Relaxed point defects in Se3In2 (P21/c)

Each is one defect in a periodic cell, named by the atoms that it adds and removes. Nearby atoms may have rearranged, and its site needn't be the most stable one. Unless it was free, the lattice is the bulk crystal's, which may come from another functional.

In in place of one Se atom (In25Se35, charge -4, atomic moments summing to 0.6 μB), relaxed in r2SCAN+rVV10:
60
Lattice="9.7559 0 -0.0196 0 12.0983 0 -3.1089 0 13.4206" pbc="T T T"
Se 3.316 0.988 0.103
Se 3.262 9.032 0.099
Se 3.205 5.027 0.161
In 1.716 11.026 0.905
In 1.7 2.99 0.992
In 1.668 7.065 0.977
Se -0.335 8.907 1.587
In -0.364 0.899 1.679
Se 9.298 5.054 1.757
In 7.357 7.074 2.341
In 7.247 11.126 2.344
In 7.265 3.139 2.423
Se 5.701 1.088 3.237
Se 5.721 5.136 3.224
Se 5.763 9.098 3.187
Se 2.48 7.076 3.525
Se 2.506 11.071 3.502
Se 2.571 3.098 3.554
In 0.938 1.073 4.312
In 0.933 5.049 4.324
In 0.928 9.099 4.341
Se 8.553 3.123 5.117
Se -1.131 7.119 5.059
Se -1.186 11.035 5.195
In 6.564 9.085 5.749
In 6.511 1.02 5.768
In 6.564 5.054 5.761
Se 4.975 7.073 6.533
Se 4.955 3.042 6.555
Se 4.961 11.084 6.572
Se 1.703 1.04 6.851
Se 1.682 5.058 6.88
Se 1.721 9.059 6.889
In 0.142 11.095 7.611
In 0.094 3.03 7.659
In 0.093 7.064 7.659
Se 7.815 5.107 8.335
Se 7.808 1.066 8.362
Se 7.791 8.977 8.403
In 5.738 2.998 9.101
In 5.759 7.039 9.092
In 5.72 11.048 9.124
Se 4.157 0.997 9.903
Se 4.161 5.029 9.871
Se 4.157 9.019 9.907
Se 0.905 3.036 10.202
Se 0.872 7.033 10.221
Se 0.89 11.085 10.164
In -0.638 1.005 11.014
In -0.713 5.023 11.019
In -0.692 9.063 10.985
Se 7.055 3.078 11.606
Se 7.048 11.011 11.563
Se 6.996 6.967 11.714
In 4.963 0.976 12.43
In 4.962 5.037 12.417
In 4.907 9.064 12.466
Se 3.366 7.025 13.232
Se 3.298 11.055 13.183
Se 3.393 3.055 13.279
